Relaxed surfaces of PdRhGa (Pnma)

Miller indices refer to the conventional cell with roughly a = 5.4 Å, b = 4.1 Å, c = 7.7 Å. A slab's termination, or an adsorbate's site, needn't be the most stable one. Unless it was free, the lattice is the bulk crystal's, which may come from another functional.

A (013) slab (16 Ga, 16 Pd and 16 Rh atoms), relaxed in RPBE:
48
Lattice="5.4403 0 0 0 14.916 0 0 0 21.3476" pbc="T T F"
Ga 1.143 2.318 7.299
Pd 0.137 7.26 7.252
Ga 1.577 9.776 7.299
Pd 2.583 14.718 7.252
Rh 1.607 4.833 7.362
Ga 4.221 4.974 7.406
Rh 1.113 12.291 7.362
Ga 3.94 12.432 7.406
Rh 3.748 2.457 7.483
Rh 4.412 9.915 7.483
Pd 5.294 0.001 7.559
Pd 2.866 7.459 7.559
Pd 0.106 3.589 9.387
Pd 2.615 11.047 9.387
Rh 1.719 1.173 9.508
Ga 1.625 6.15 9.507
Rh 1.001 8.631 9.508
Ga 1.095 13.608 9.507
Ga 4.295 1.293 9.657
Pd 2.832 3.842 9.749
Rh 4.494 6.262 9.651
Ga 3.866 8.751 9.657
Pd 5.328 11.3 9.749
Rh 3.667 13.72 9.651
Pd 2.608 7.438 11.598
Pd 0.112 14.896 11.598
Ga 1.575 2.529 11.69
Rh 0.947 5.018 11.696
Ga 1.146 9.987 11.69
Rh 1.774 12.476 11.696
Rh 4.439 2.649 11.84
Ga 3.815 5.13 11.841
Rh 3.721 10.107 11.84
Ga 4.345 12.588 11.841
Pd 2.826 0.233 11.96
Pd 5.335 7.691 11.96
Pd 2.574 3.821 13.789
Pd 0.146 11.279 13.789
Rh 1.028 1.366 13.864
Ga 1.219 6.306 13.942
Rh 1.692 8.824 13.864
Ga 1.501 13.764 13.942
Ga 3.863 1.504 14.048
Rh 3.834 6.447 13.985
Ga 4.297 8.962 14.048
Rh 4.327 13.905 13.985
Pd 5.303 4.02 14.095
Pd 2.857 11.478 14.095

A (013) slab with C added as an adsorbate (1 C, 16 Ga, 16 Pd and 16 Rh atoms), relaxed in RPBE with the first 24 atoms held:
49
Lattice="5.4403 0 0 0 14.916 0 0 0 21.3476" pbc="T T F"
Ga 1.143 2.318 6.049
Pd 0.137 7.26 6.002
Ga 1.577 9.776 6.049
Pd 2.583 14.718 6.002
Rh 1.607 4.833 6.112
Rh 1.113 12.291 6.112
Rh 3.748 2.457 6.233
Ga 4.221 4.974 6.156
Rh 4.412 9.915 6.233
Ga 3.94 12.432 6.156
Pd 5.294 0.001 6.309
Pd 2.866 7.459 6.309
Pd 0.106 3.589 8.137
Pd 2.615 11.047 8.137
Rh 1.719 1.173 8.258
Ga 1.625 6.15 8.257
Rh 1.001 8.631 8.258
Ga 1.095 13.608 8.257
Ga 4.295 1.293 8.407
Rh 4.494 6.262 8.401
Ga 3.866 8.751 8.407
Rh 3.667 13.72 8.401
Pd 2.832 3.842 8.499
Pd 5.328 11.3 8.499
Pd 2.608 7.421 10.35
Ga 1.577 2.506 10.426
Ga 1.156 9.988 10.433
Rh 1.775 12.482 10.448
Pd 0.119 14.913 10.354
Rh 1.013 4.979 10.507
Ga 3.852 5.122 10.548
Rh 4.421 2.661 10.612
Rh 3.733 10.105 10.597
Ga 4.355 12.587 10.585
Pd 2.834 0.214 10.709
Pd 5.323 7.684 10.739
Pd 0.203 11.299 12.55
Rh 1.055 1.41 12.614
Ga 1.16 6.422 12.611
Rh 1.773 8.856 12.623
Pd 2.579 3.837 12.741
Ga 1.545 13.783 12.698
Rh 4.384 13.889 12.739
Ga 3.885 1.438 12.776
Rh 3.77 6.459 12.827
Ga 4.365 9.075 12.849
Pd 2.908 11.503 12.855
Pd 5.299 4.039 13.006
C 3.789 4.943 13.832

A (013) slab with C added as an adsorbate (1 C, 16 Ga, 16 Pd and 16 Rh atoms), relaxed in RPBE with the first 24 atoms held:
49
Lattice="5.4403 0 0 0 14.916 0 0 0 21.3476" pbc="T T F"
Ga 1.143 2.318 6.049
Pd 0.137 7.26 6.002
Ga 1.577 9.776 6.049
Pd 2.583 14.718 6.002
Rh 1.607 4.833 6.112
Rh 1.113 12.291 6.112
Rh 3.748 2.457 6.233
Ga 4.221 4.974 6.156
Rh 4.412 9.915 6.233
Ga 3.94 12.432 6.156
Pd 5.294 0.001 6.309
Pd 2.866 7.459 6.309
Pd 0.106 3.589 8.137
Pd 2.615 11.047 8.137
Rh 1.719 1.173 8.258
Ga 1.625 6.15 8.257
Rh 1.001 8.631 8.258
Ga 1.095 13.608 8.257
Ga 4.295 1.293 8.407
Rh 4.494 6.262 8.401
Ga 3.866 8.751 8.407
Rh 3.667 13.72 8.401
Pd 2.832 3.842 8.499
Pd 5.328 11.3 8.499
Pd 2.625 7.475 10.342
Pd 0.076 14.896 10.312
Ga 1.591 2.524 10.437
Ga 1.144 10.011 10.415
Rh 1.757 12.489 10.441
Rh 1.027 5.014 10.5
Ga 3.844 5.197 10.607
Rh 3.727 10.118 10.598
Ga 4.326 12.589 10.576
Rh 4.434 2.708 10.671
Pd 5.359 7.704 10.712
Pd 2.787 0.264 10.767
Pd 0.147 11.308 12.549
Rh 0.622 1.391 12.613
C 4.6 2.643 12.64
Pd 2.698 3.702 12.64
Ga 1.367 6.466 12.643
Rh 1.728 8.933 12.605
Ga 1.448 13.72 12.685
Rh 4.339 13.898 12.739
Rh 3.894 6.544 12.758
Ga 4.338 9.026 12.817
Pd 2.869 11.521 12.854
Pd 5.437 4.329 13.138
Ga 3.127 1.141 13.234
